Relaxed structures from a DFT study of interstitial Cl in a stack of amorphous HfO2 between TiN(001) electrodes with 5.2 more O per nm²

They can include metastable forms and reference structures, such as a clean host or a free molecule. Learned potentials proposed many of the starting structures, and made any amorphous part.

A periodic cell (ClHf53N65O118Ti65), relaxed in r2SCAN:
302
Lattice="10.79 0 0 0 10.79 0 0.7237 -0.3621 28.615" pbc="T T T"
Ti 10.081 3.124 0.035
Ti 2.487 8.155 0.042
N 2.101 10.208 0.01
Ti 4.337 10.663 0.009
N 3.889 1.905 0.113
N 9.675 5.2 0.058
N 3.002 6.065 0.094
N 7.2 6.874 0.106
N 0.516 7.706 0.143
N 4.759 8.566 0.147
N 8.853 9.366 0.095
N 6.34 0.25 0.185
N 10.468 1.084 0.211
N 7.984 2.718 0.208
N 1.36 3.535 0.182
N 5.537 4.394 0.164
N 2.601 8.137 2.145
Ti 6.384 0.266 2.213
N 8.419 0.65 2.196
Ti 10.455 1.027 2.222
N 1.777 1.478 2.17
Ti 3.9 1.902 2.212
N 5.936 2.31 2.196
Ti 7.972 2.711 2.21
N 10.074 3.141 2.187
Ti 1.375 3.535 2.239
N 3.447 3.975 2.163
Ti 5.535 4.37 2.212
N 7.601 4.801 2.17
Ti 9.66 5.236 2.218
N 0.947 5.63 2.171
Ti 3.016 6.048 2.203
N 5.109 6.47 2.172
Ti 7.207 6.881 2.212
N 9.247 7.293 2.16
Ti 0.489 7.738 2.2
Ti 4.714 8.555 2.187
N 6.779 8.959 2.169
Ti 8.864 9.373 2.194
N 0.107 9.788 2.216
Ti 2.128 10.21 2.191
N 4.263 10.617 2.155
N 6.345 0.239 4.329
Ti 8.414 0.653 4.343
N 10.492 1.067 4.334
Ti 1.783 1.48 4.301
N 3.859 1.898 4.319
Ti 5.937 2.31 4.337
N 8.005 2.724 4.333
Ti 10.077 3.128 4.299
N 1.368 3.555 4.335
Ti 3.445 3.968 4.301
N 5.521 4.379 4.325
Ti 7.601 4.792 4.297
N 9.668 5.217 4.297
Ti 0.948 5.627 4.29
N 3.026 6.044 4.299
Ti 5.103 6.46 4.321
N 7.18 6.875 4.3
Ti 9.247 7.303 4.319
N 0.532 7.714 4.309
Ti 2.617 8.127 4.295
N 4.686 8.541 4.298
Ti 6.758 8.959 4.311
N 8.832 9.374 4.312
Ti 10.896 9.799 4.349
N 2.193 10.203 4.297
Ti 4.27 10.618 4.274
Ti 6.314 0.247 6.449
Ti 10.504 1.07 6.439
Ti 3.855 1.89 6.444
Ti 1.372 3.544 6.421
Ti 5.547 4.343 6.433
N 7.601 4.792 6.441
Ti 9.669 5.217 6.405
N 0.956 5.635 6.425
Ti 3.003 6.011 6.406
N 5.105 6.449 6.438
Ti 7.198 6.853 6.401
N 9.25 7.321 6.438
Ti 0.533 7.726 6.404
N 2.611 8.125 6.444
Ti 4.69 8.574 6.398
Ti 8.796 9.388 6.421
Ti 2.226 10.229 6.416
N 4.272 10.613 6.414
N 8.412 0.652 6.46
N 1.787 1.488 6.461
N 5.928 2.302 6.472
Ti 8.003 2.725 6.469
N 10.09 3.137 6.506
N 3.446 3.961 6.465
N 6.747 8.951 6.465
N 10.911 9.792 6.474
N 9.695 5.356 8.33
N 2.99 6.01 8.425
N 7.197 6.85 8.447
N 6.322 0.218 8.534
N 10.526 1.06 8.486
N 3.864 1.897 8.483
N 7.953 2.685 8.451
Ti 5.139 6.394 8.518
N 0.541 7.746 8.524
N 4.655 8.533 8.49
N 8.796 9.366 8.507
N 2.226 10.203 8.472
N 1.362 3.55 8.556
N 5.579 4.363 8.559
Ti 9.211 7.362 8.631
Ti 2.648 8.132 8.604
Ti 10.935 9.842 8.668
Ti 8.374 0.611 8.801
Ti 1.856 1.459 8.849
Ti 5.921 2.319 8.824
Ti 10.141 3.087 8.785
Ti 3.38 3.969 8.829
Ti 0.93 5.659 8.755
Ti 6.671 8.893 8.776
Ti 7.824 4.748 8.96
Ti 4.303 10.649 9.008
O 9.218 3.994 10.144
O 4.868 6.229 10.349
O 8.477 0.689 10.515
O 0.61 5.769 10.508
O 2.59 7.992 10.484
O 11.054 9.807 10.516
O 2.22 1.313 10.636
O 5.721 2.467 10.625
O 3.619 3.829 10.627
O 9.286 7.347 10.553
O 6.376 8.514 10.566
O 4.381 0.099 10.712
O 7.381 5.196 10.746
Cl 10.689 2.335 11.165
Hf 5.587 4.524 11.248
Hf 0.583 7.847 11.309
Hf 4.272 7.675 11.632
Hf 9.509 5.271 11.763
Hf 3.87 1.93 11.927
Hf 7.872 8.373 11.941
Hf 1.028 0.201 12.118
O 7.309 10.299 12.412
Hf 8.528 1.133 12.51
O 9.678 8.843 12.642
O 7.499 2.783 12.656
O 1.565 9.114 12.656
O 5.352 6.117 12.762
O 10.857 6.565 12.753
O 8.258 6.473 12.905
O 2.927 6.861 12.914
O 4.933 3.636 12.999
O 4.496 9.049 13.025
O 2.467 3.46 13.122
O 2.61 0.855 13.173
O 10.362 0.794 13.276
O 10.031 4.141 13.257
O 5.038 1.139 13.57
Hf 3.474 5.144 13.838
O 6.939 8.262 13.779
Hf 6.1 10.113 14.082
Hf 9.728 7.519 14.19
Hf 0.797 3.478 14.278
Hf 2.804 8.673 14.3
Hf 6.407 2.724 14.359
O 7.536 0.959 14.511
Hf 6.575 6.331 14.487
O 7.331 4.505 14.762
O 1.709 5.084 15.004
O 0.777 7.873 14.992
Hf 3.336 1.007 15.213
O 4.831 5.34 15.286
O 4.387 9.908 15.303
O 1.879 10.204 15.272
O 9.241 8.97 15.52
O 1.728 2.176 15.645
O 8.509 6.53 15.581
O 3.205 7.252 15.67
O 4.814 2.418 15.846
O 10.108 0.758 15.941
O 10.22 3.438 15.915
O 6.831 9.909 16.07
O 6.168 7.355 16.256
Hf 11.002 9.663 16.291
O 7.435 2.701 16.421
Hf 8.689 4.577 16.397
Hf 8.214 0.715 16.559
Hf 1.39 6.612 16.596
Hf 7.895 8.24 17.091
O 3.56 0.474 17.223
Hf 11.145 2.081 17.224
O 10.469 5.662 17.193
Hf 4.557 6.434 17.159
Hf 5.097 9.863 17.347
O 0.712 8.188 17.56
Hf 5.694 2.763 17.662
O 5.796 4.769 17.834
O 9.016 9.905 17.778
O 0.795 0.13 17.884
O 6.457 0.803 17.92
O 2.724 5.837 17.918
O 4.107 8.275 17.942
O 9.349 1.679 18.192
O 8.155 6.678 18.321
O 8.432 4.321 18.352
O 6.558 8.922 18.55
O 1.774 2.265 18.653
Hf 2.647 0.441 19.051
Hf 9.946 5.909 19.128
O 4.541 2.088 19.221
O 10.698 3.937 19.408
O 4.932 6.425 19.418
Hf 10.098 10.508 19.434
O 4.565 10.299 19.476
Hf 6.869 5.457 19.608
O 6.832 2.863 19.654
Hf 8.889 2.865 19.882
O 9.683 8.365 19.87
Hf 6.296 0.679 20.002
Hf 2.914 6.116 20.034
O 0.917 6.551 20.003
O 1.321 9.924 20.001
O 2.952 4.123 20.168
Hf 5.243 8.366 20.203
O 8.322 0.67 20.37
O 10.602 1.526 20.501
Hf 1.285 2.976 20.623
O 8.678 5.06 20.646
O 7.138 7.28 20.6
O 3.05 8.026 20.797
O 2.679 1.364 20.871
Hf 4.465 3.04 21.021
Hf 0.78 8.33 21.08
O 5.67 4.643 21.347
O 6.413 9.755 21.273
Hf 8.48 8.468 21.6
O 10.155 9.9 21.574
O 5.527 1.441 21.759
O 8.906 2.884 21.991
O 0.583 4.322 22.036
O 9.871 7.141 22.136
O 5.212 7.42 22.145
O 2.981 5.918 22.153
Hf 9.571 0.963 22.361
O 3.863 10 22.412
O 3.023 3.001 22.571
Hf 9.433 4.998 22.667
Hf 2.721 0.822 22.869
O 0.7 1.405 23.006
O 1.398 8.367 23.025
O 8.147 10.301 22.958
Hf 5.796 -0.174 23.149
Hf 3.473 7.864 23.055
Hf 5.868 5.63 23.152
O 7.731 5.993 23.208
Hf 2.005 4.73 23.467
O 4.222 1.149 24.221
O 6.414 3.769 24.24
O 10.891 5.738 24.189
O 6.821 1.116 24.395
O 9.297 3.885 24.417
O 3.94 4.519 24.401
O 6.572 9.187 24.439
O 9.437 1.18 24.528
O 1.856 -0.051 24.567
O 2.409 6.617 24.617
O 4.958 6.807 24.569
O 9.652 8.833 24.607
Hf 11.221 7.714 24.748
O 4.035 9.089 24.675
O 1.214 3.35 24.849
Hf 4.868 2.829 25.089
Hf 8.297 10.166 25.104
Hf 11.395 1.452 25.206
Hf 7.915 2.623 25.223
Hf 5.584 8.267 25.939
Hf 10.498 4.606 25.95
Hf 3.671 5.781 26.057
Hf 2.956 9.932 26.09
O 1.229 8.832 26.357
O 6.229 2.519 26.554
O 10.172 6.664 26.56
O 10.243 -0.194 26.726
O 8.076 0.985 26.734
O 2.271 1.052 26.733
O 8.477 4.202 26.722
O 1.695 5.239 26.746
O 7.508 8.806 26.713
O 10.636 2.663 26.795
O 4.03 3.776 26.753
O 5.691 6.243 26.782
O 3.592 7.803 26.804
O 4.95 10.147 26.778
Ti 11.358 9.551 28.03
Ti 9.134 0.387 28.202
Ti 6.728 1.898 28.214
Ti 10.009 6.875 28.358
Ti 8.288 4.424 28.507
Ti 7.535 8.607 28.535
Ti 2.456 1.147 28.566
Ti 4.188 3.57 28.585
Ti 1.68 5.231 28.58
Ti 5.882 6.111 28.572

A periodic cell (ClHf53N65O118Ti65), relaxed in r2SCAN:
302
Lattice="10.79 0 0 0 10.79 0 0.7237 -0.3621 28.615" pbc="T T T"
Ti 10.136 3.186 0.03
N 9.713 5.257 0.04
N 3.04 6.13 0.048
Ti 2.538 8.231 0.025
N 3.945 1.967 0.082
N 5.585 4.437 0.122
N 7.255 6.935 0.087
N 0.571 7.771 0.128
N 4.813 8.629 0.125
N 8.915 9.434 0.071
N 6.392 0.322 0.164
N 10.523 1.151 0.192
N 8.029 2.779 0.198
N 1.404 3.599 0.154
N 1.839 1.552 2.135
N 3.503 4.045 2.119
N 5.165 6.539 2.138
N 9.309 7.362 2.137
N 2.658 8.209 2.125
N 6.842 9.033 2.139
N 4.322 10.69 2.144
Ti 6.452 0.345 2.194
N 8.48 0.723 2.167
Ti 10.511 1.096 2.2
Ti 3.962 1.982 2.179
N 5.991 2.384 2.192
Ti 8.022 2.786 2.193
N 10.132 3.212 2.168
Ti 1.44 3.605 2.2
Ti 5.584 4.438 2.184
N 7.657 4.873 2.157
Ti 9.719 5.304 2.212
N 1.001 5.701 2.152
Ti 3.069 6.112 2.177
Ti 7.269 6.948 2.196
Ti 0.546 7.812 2.178
Ti 4.775 8.624 2.168
Ti 8.93 9.448 2.175
N 0.171 9.861 2.194
Ti 2.185 10.287 2.169
Ti 3.499 4.053 4.241
N 6.415 0.325 4.289
Ti 8.487 0.751 4.317
N 10.56 1.15 4.317
Ti 1.84 1.567 4.254
N 3.919 1.983 4.281
Ti 5.995 2.391 4.317
N 8.068 2.806 4.312
Ti 10.147 3.223 4.28
N 1.43 3.638 4.306
N 5.579 4.466 4.295
Ti 7.665 4.865 4.297
N 9.731 5.296 4.29
Ti 1.008 5.705 4.283
N 3.091 6.127 4.279
Ti 5.167 6.553 4.267
N 7.247 6.96 4.269
Ti 9.326 7.368 4.301
N 0.599 7.789 4.296
Ti 2.678 8.204 4.274
N 4.752 8.62 4.265
Ti 6.829 9.052 4.276
N 8.906 9.457 4.284
Ti 0.187 9.873 4.331
N 2.253 10.283 4.274
Ti 4.327 10.692 4.292
Ti 6.441 0.348 6.377
N 8.5 0.755 6.446
Ti 10.578 1.183 6.439
N 1.848 1.579 6.386
Ti 3.891 2.035 6.414
N 5.994 2.408 6.445
Ti 8.079 2.8 6.42
N 10.152 3.229 6.427
Ti 1.463 3.607 6.449
N 3.509 4.053 6.378
Ti 5.56 4.474 6.408
N 7.66 4.883 6.439
Ti 9.746 5.278 6.384
N 1.021 5.712 6.432
Ti 3.099 6.07 6.394
N 5.178 6.549 6.407
Ti 7.266 6.972 6.35
N 9.335 7.387 6.437
Ti 0.616 7.805 6.409
N 2.679 8.205 6.433
Ti 4.754 8.597 6.351
N 6.835 9.052 6.396
Ti 8.922 9.495 6.396
Ti 2.234 10.339 6.394
N 4.336 10.699 6.416
N 0.2 9.884 6.469
N 3.937 1.923 8.383
N 9.71 5.31 8.442
N 3.108 6.103 8.45
N 7.306 6.972 8.377
N 4.743 8.645 8.413
N 8.926 9.491 8.446
Ti 4.303 -0.099 8.475
N 6.417 0.364 8.461
N 10.602 1.175 8.534
N 8.057 2.817 8.48
N 1.426 3.662 8.474
N 5.586 4.525 8.479
N 0.626 7.802 8.506
N 2.281 10.324 8.481
Ti 5.284 6.611 8.631
Ti 9.274 7.409 8.624
Ti 2.721 8.174 8.61
Ti 6.847 9.114 8.638
Ti 5.959 2.367 8.71
Ti 7.694 4.881 8.661
Ti 1.002 5.679 8.662
Ti 0.224 9.943 8.666
Ti 10.134 3.215 8.828
Ti 8.493 0.775 8.851
Ti 1.956 1.706 9.174
Ti 3.603 4.192 9.211
O 5.571 2.669 10.443
O 2.89 2.88 10.398
O 5.62 6.815 10.39
O 6.922 9.014 10.366
O 10.076 3.448 10.541
O 0.735 5.777 10.456
O 9.36 7.368 10.537
O 2.667 7.911 10.484
O 11.001 9.688 10.527
O 8.568 0.894 10.614
O 7.706 4.88 10.573
O 4.041 4.982 10.802
Cl 4.365 -0.068 10.901
O 1.556 1.094 10.924
Hf 0.671 7.766 11.21
Hf 5.937 4.35 11.515
Hf 9.647 5.225 11.557
Hf 4.177 7.208 11.716
Hf 7.933 8.418 11.949
Hf 3.356 2 12.189
Hf 0.681 -0.044 12.281
O 7.252 10.355 12.52
Hf 8.242 1.303 12.555
O 7.052 2.887 12.602
O 10.828 6.556 12.677
O 1.553 8.952 12.699
O 5.458 5.925 12.828
O 8.265 6.449 12.801
O 9.68 8.981 12.751
O 2.773 6.548 12.994
O 10.207 1.337 13.125
O 2.13 3.387 13.093
O 4.608 3.502 13.098
O 4.423 8.668 13.057
O 9.873 4.132 13.171
O 2.254 0.742 13.346
O 4.754 1.017 13.761
O 6.926 8.209 13.77
Hf 3.192 4.956 14.084
Hf 5.951 9.999 14.087
Hf 0.411 3.11 14.162
Hf 9.68 7.383 14.155
Hf 2.709 8.429 14.333
O 7.331 1.075 14.546
Hf 6.042 2.738 14.548
Hf 6.583 6.237 14.487
O 7.286 4.368 14.749
O 0.703 7.651 15.05
O 1.426 4.771 15.108
Hf 3.162 0.79 15.3
O 4.835 5.061 15.317
O 4.248 9.69 15.309
O 1.754 9.947 15.353
O 9.161 8.797 15.535
O 8.49 6.377 15.56
O 3.09 6.816 15.567
O 1.574 2.008 15.65
O 9.964 3.176 15.848
O 9.981 0.547 15.923
O 4.584 2.312 15.999
O 6.719 9.855 16.041
O 6.093 7.213 16.243
Hf 8.565 4.434 16.438
Hf 10.873 9.442 16.395
O 7.217 2.653 16.524
Hf 8.078 0.675 16.573
Hf 1.247 6.31 16.604
Hf 4.469 6.26 17.145
Hf 7.801 8.146 17.079
Hf 11.046 1.914 17.198
O 10.37 5.347 17.231
O 3.429 0.298 17.291
Hf 4.974 9.706 17.365
O 11.193 7.851 17.61
O 3.923 8.123 17.739
Hf 5.544 2.644 17.785
O 8.893 9.81 17.793
O 0.682 -0.004 17.912
O 5.649 4.648 17.944
O 6.357 0.692 17.975
O 2.631 5.676 17.959
O 9.226 1.618 18.167
O 8.104 6.617 18.31
O 8.255 4.241 18.412
O 6.422 8.775 18.532
O 1.668 2.185 18.639
Hf 2.587 0.391 19.145
Hf 9.873 5.891 19.127
O 4.413 1.911 19.321
O 10.564 3.887 19.449
O 4.843 6.395 19.421
O 4.472 10.14 19.504
Hf 10 10.413 19.458
Hf 6.788 5.41 19.658
O 6.683 2.735 19.767
Hf 8.772 2.787 19.895
O 9.612 8.297 19.904
O 1.278 9.851 20.022
Hf 6.211 0.546 20.067
Hf 2.853 6.025 20.075
O 0.853 6.457 20.06
O 2.906 4.023 20.33
Hf 5.186 8.274 20.286
O 8.245 0.575 20.366
O 10.516 1.451 20.479
Hf 1.152 2.947 20.577
O 7.08 7.22 20.623
O 8.623 5.033 20.666
O 2.997 7.942 20.806
O 2.567 1.399 20.959
Hf 4.476 2.942 21.118
Hf 0.729 8.261 21.11
O 6.366 9.65 21.337
O 5.623 4.618 21.358
O 10.124 9.839 21.574
Hf 8.428 8.434 21.651
O 5.458 1.287 21.836
O 8.862 2.828 21.988
O 0.603 4.242 22.092
O 2.943 5.878 22.192
O 9.815 7.09 22.164
O 5.158 7.37 22.179
Hf 9.557 0.915 22.372
O 3.757 9.946 22.393
Hf 9.409 4.988 22.669
Hf 2.703 0.787 22.921
O 3.383 2.83 22.894
O 0.683 1.387 23.009
O 1.356 8.322 23.034
O 8.177 10.24 22.954
Hf 3.42 7.844 23.081
Hf 5.815 5.591 23.186
O 7.687 5.926 23.235
Hf 5.696 10.47 23.271
Hf 1.956 4.778 23.554
O 6.298 3.676 24.148
O 10.904 5.74 24.201
O 4.171 0.922 24.439
O 6.821 0.991 24.389
O 9.259 3.889 24.415
O 3.883 4.62 24.433
O 6.676 9.054 24.413
O 9.408 1.195 24.508
O 1.79 -0.096 24.57
O 4.971 6.806 24.602
O 9.709 8.872 24.624
O 4.182 9.122 24.612
O 2.41 6.69 24.654
O 1.206 3.333 24.848
Hf 11.24 7.733 24.843
Hf 4.683 2.822 24.987
Hf 8.313 10.168 25.097
Hf 11.357 1.426 25.225
Hf 7.823 2.603 25.157
Hf 10.467 4.605 25.953
Hf 5.656 8.262 25.964
Hf 3.063 10.032 26.028
Hf 3.707 5.834 26.099
O 1.303 8.907 26.374
O 6.149 2.501 26.454
O 10.195 6.697 26.549
O 10.281 -0.102 26.696
O 2.314 1.096 26.703
O 8.09 1.078 26.721
O 4.036 3.806 26.722
O 8.461 4.206 26.704
O 1.704 5.278 26.722
O 7.565 8.863 26.714
O 10.664 2.695 26.799
O 5.747 6.275 26.783
O 3.645 7.886 26.777
O 5.043 10.18 26.758
Ti 11.424 9.621 28.019
Ti 6.74 1.967 28.12
Ti 9.173 0.473 28.188
Ti 10.046 6.934 28.364
Ti 2.512 1.207 28.548
Ti 8.328 4.466 28.488
Ti 7.598 8.674 28.543
Ti 4.231 3.634 28.559
Ti 1.717 5.296 28.551
Ti 5.945 6.174 28.583
N 2.893 9.915 28.608
Ti 5.127 10.36 28.595

A periodic cell (ClHf53N65O118Ti65), relaxed in r2SCAN:
302
Lattice="10.79 0 0 0 10.79 0 0.7237 -0.3621 28.615" pbc="T T T"
Ti 10.129 3.144 0.035
N 9.711 5.217 0.031
N 3.036 6.094 0.039
Ti 2.531 8.188 0.031
N 3.938 1.929 0.073
N 1.398 3.56 0.148
N 5.579 4.391 0.118
N 7.247 6.894 0.087
N 0.558 7.737 0.122
N 4.814 8.587 0.107
N 8.906 9.393 0.077
N 6.392 0.28 0.169
N 10.511 1.101 0.186
N 8.024 2.731 0.194
N 1.83 1.504 2.126
N 3.495 3.996 2.122
N 7.651 4.821 2.146
N 0.995 5.656 2.143
N 5.157 6.49 2.133
N 9.299 7.318 2.138
N 2.652 8.164 2.117
N 6.831 8.986 2.145
Ti 2.181 10.231 2.148
N 4.316 10.641 2.124
Ti 6.437 0.298 2.181
N 8.473 0.673 2.189
Ti 10.507 1.057 2.191
Ti 3.95 1.925 2.169
N 5.985 2.331 2.194
Ti 8.022 2.735 2.192
N 10.127 3.162 2.159
Ti 1.426 3.564 2.192
Ti 5.582 4.379 2.177
Ti 9.714 5.253 2.206
Ti 3.058 6.077 2.169
Ti 7.262 6.897 2.197
Ti 0.54 7.761 2.174
Ti 4.767 8.581 2.151
Ti 8.919 9.403 2.178
N 0.161 9.814 2.197
Ti 1.839 1.505 4.242
Ti 3.486 3.984 4.246
Ti 4.307 10.646 4.229
N 6.398 0.265 4.305
Ti 8.478 0.679 4.343
N 10.555 1.094 4.32
N 3.91 1.923 4.29
Ti 5.983 2.325 4.337
N 8.068 2.749 4.296
Ti 10.162 3.157 4.264
N 1.425 3.584 4.311
N 5.571 4.405 4.27
Ti 7.653 4.822 4.286
N 9.729 5.246 4.281
Ti 1.014 5.655 4.27
N 3.079 6.07 4.266
Ti 5.143 6.474 4.264
N 7.238 6.903 4.256
Ti 9.327 7.337 4.307
N 0.595 7.743 4.296
Ti 2.662 8.158 4.251
N 4.739 8.562 4.266
Ti 6.813 8.991 4.303
N 8.896 9.403 4.28
Ti 0.184 9.834 4.329
N 2.249 10.228 4.287
Ti 7.245 6.881 6.316
N 4.324 10.644 6.337
Ti 6.321 0.278 6.435
N 1.844 1.517 6.352
N 5.992 2.337 6.42
Ti 8.133 2.766 6.385
N 10.172 3.177 6.419
N 3.498 3.987 6.399
Ti 5.571 4.367 6.353
N 7.667 4.827 6.417
Ti 9.758 5.233 6.364
N 1.012 5.672 6.414
Ti 3.076 6.024 6.369
N 5.169 6.452 6.361
N 9.322 7.333 6.436
Ti 0.614 7.76 6.413
N 2.672 8.147 6.439
Ti 4.72 8.594 6.383
N 6.813 8.982 6.404
Ti 8.896 9.428 6.379
N 8.476 0.687 6.451
Ti 10.626 1.13 6.46
Ti 3.849 1.899 6.451
Ti 1.436 3.56 6.489
N 0.196 9.83 6.459
Ti 2.308 10.279 6.482
N 4.78 8.347 8.34
N 3.919 2.065 8.441
N 8.138 2.787 8.407
N 9.718 5.26 8.443
N 3.093 6.01 8.402
N 7.25 6.903 8.419
N 8.913 9.43 8.445
N 10.454 1.083 8.478
Ti 6.057 2.441 8.525
N 1.429 3.739 8.484
N 5.61 4.388 8.457
Ti 5.214 6.401 8.519
N 0.586 7.773 8.505
Ti 6.769 8.893 8.491
N 2.26 10.118 8.472
N 6.406 0.295 8.57
Ti 8.532 0.699 8.629
Ti 7.744 4.865 8.63
Ti 9.267 7.38 8.566
Ti 2.803 8.117 8.603
Ti 10.955 9.882 8.629
Ti 0.96 5.681 8.7
Ti 10.178 3.133 8.863
Ti 3.407 3.986 8.855
Ti 3.117 0.74 9.555
O 6.268 2.459 10.362
O 5.194 6.224 10.386
O 6.831 9.068 10.365
Ti 6.237 0.348 10.496
O 0.608 5.759 10.495
O 9.323 7.412 10.54
O 2.539 7.632 10.469
O 0.288 9.792 10.526
O 8.251 0.774 10.556
O 9.99 3.383 10.579
O 7.675 4.916 10.552
O 3.821 3.836 10.671
Cl 4.229 9.617 10.728
O 4.465 1.171 10.909
O 1.92 1.305 10.862
Hf 0.63 7.797 11.198
Hf 5.822 4.314 11.312
Hf 9.592 5.24 11.553
Hf 4.168 7.319 11.754
Hf 7.971 8.435 11.878
Hf 0.839 0.116 12.187
Hf 3.468 2.194 12.304
O 6.897 10.625 12.352
Hf 8.292 1.432 12.53
O 7.133 3.008 12.657
O 10.778 6.652 12.695
O 1.571 9.063 12.68
O 9.595 9.126 12.728
O 5.464 5.996 12.757
O 8.235 6.533 12.781
O 10.278 1.392 12.989
O 2.775 6.636 12.979
O 2.14 3.574 13.121
O 4.707 3.639 13.14
O 9.862 4.176 13.182
O 4.485 8.652 13.26
O 2.308 0.88 13.363
O 7.028 8.375 13.729
O 4.776 1.148 13.8
Hf 3.189 5.102 14.142
Hf 5.916 10.058 14.126
Hf 0.447 3.278 14.227
Hf 9.652 7.533 14.158
Hf 6.573 6.347 14.422
Hf 2.68 8.555 14.374
O 7.447 1.11 14.476
Hf 6.145 2.811 14.551
O 7.276 4.508 14.809
O 0.681 7.783 15.049
O 1.411 4.911 15.144
Hf 3.177 0.935 15.347
O 4.839 5.234 15.316
O 4.24 9.846 15.341
O 1.764 10.09 15.357
O 8.497 6.516 15.542
O 9.156 8.947 15.541
O 3.064 6.934 15.573
O 1.574 2.137 15.687
O 10.009 0.704 15.922
O 9.983 3.351 15.907
O 4.609 2.447 16
O 6.717 9.957 16.05
O 6.097 7.343 16.189
Hf 10.882 9.591 16.381
O 7.237 2.697 16.488
Hf 8.559 4.593 16.481
Hf 8.112 0.74 16.572
Hf 1.246 6.47 16.663
Hf 4.495 6.361 17.14
Hf 7.8 8.215 17.078
O 3.454 0.411 17.312
Hf 11.037 2.057 17.257
O 10.356 5.535 17.282
Hf 4.99 9.799 17.387
O 0.533 8.068 17.612
O 3.935 8.211 17.731
Hf 5.563 2.705 17.792
O 8.908 9.884 17.793
O 0.681 0.114 17.927
O 5.672 4.716 17.919
O 2.66 5.754 17.942
O 6.376 0.764 17.99
O 9.215 1.677 18.175
O 8.076 6.633 18.263
O 8.256 4.276 18.428
O 6.437 8.833 18.532
O 1.703 2.26 18.651
Hf 2.583 0.443 19.151
Hf 9.834 5.943 19.203
O 4.429 1.973 19.326
O 10.569 3.907 19.419
O 4.853 6.449 19.408
O 4.48 10.195 19.509
Hf 10.016 10.447 19.459
Hf 6.765 5.424 19.668
O 6.689 2.806 19.781
Hf 8.774 2.821 19.913
O 9.619 8.282 19.877
O 0.87 6.487 20.018
O 1.283 9.882 20.009
Hf 6.216 0.597 20.085
Hf 2.869 6.055 20.069
O 2.907 4.06 20.318
Hf 5.19 8.32 20.301
O 8.251 0.625 20.377
O 10.529 1.477 20.475
Hf 1.158 2.981 20.584
O 7.089 7.245 20.612
O 8.607 5.038 20.683
O 3 7.97 20.799
O 2.569 1.429 20.957
Hf 4.462 2.979 21.131
Hf 0.749 8.28 21.098
O 6.373 9.69 21.335
O 5.607 4.66 21.363
O 10.121 9.842 21.545
Hf 8.443 8.43 21.663
O 5.45 1.326 21.84
O 8.88 2.846 22.002
O 0.598 4.269 22.081
O 9.841 7.08 22.123
O 2.935 5.898 22.184
O 5.161 7.394 22.174
Hf 9.558 0.923 22.376
O 3.759 9.96 22.381
Hf 9.414 4.987 22.695
Hf 2.704 0.796 22.921
O 3.334 2.869 22.875
O 0.682 1.377 23.004
O 1.355 8.325 23.028
O 8.203 10.228 22.954
Hf 3.418 7.851 23.087
Hf 5.828 5.61 23.204
O 7.7 5.971 23.232
Hf 5.686 10.484 23.285
Hf 1.97 4.772 23.552
O 6.318 3.697 24.151
O 10.902 5.729 24.201
O 4.187 0.952 24.404
O 6.833 1.001 24.367
O 9.258 3.888 24.421
O 3.904 4.625 24.428
O 6.665 9.072 24.42
O 9.415 1.189 24.509
O 1.806 -0.101 24.565
O 2.408 6.678 24.648
O 4.963 6.82 24.593
O 9.694 8.832 24.606
O 4.172 9.132 24.608
O 1.204 3.323 24.837
Hf 11.236 7.714 24.846
Hf 4.706 2.83 24.996
Hf 8.324 10.155 25.099
Hf 11.367 1.414 25.232
Hf 7.835 2.595 25.17
Hf 10.475 4.587 25.966
Hf 5.648 8.259 25.972
Hf 3.049 10.002 26.048
Hf 3.702 5.822 26.105
O 6.153 2.489 26.449
O 1.292 8.881 26.369
O 10.193 6.675 26.548
O 10.258 -0.144 26.685
O 8.074 1.042 26.714
O 2.301 1.069 26.7
O 4.028 3.786 26.717
O 8.463 4.174 26.707
O 1.702 5.254 26.716
O 7.569 8.834 26.709
O 10.661 2.669 26.793
O 5.74 6.249 26.77
O 3.638 7.864 26.77
O 5.03 10.158 26.754
Ti 11.416 9.577 28.029
Ti 6.733 1.928 28.121
Ti 9.164 0.43 28.179
Ti 10.045 6.896 28.369
Ti 8.322 4.426 28.495
Ti 7.595 8.624 28.533
Ti 2.505 1.168 28.553
Ti 4.224 3.59 28.56
Ti 1.713 5.255 28.553
Ti 5.938 6.135 28.573
N 2.879 9.877 28.597
Ti 5.115 10.319 28.612
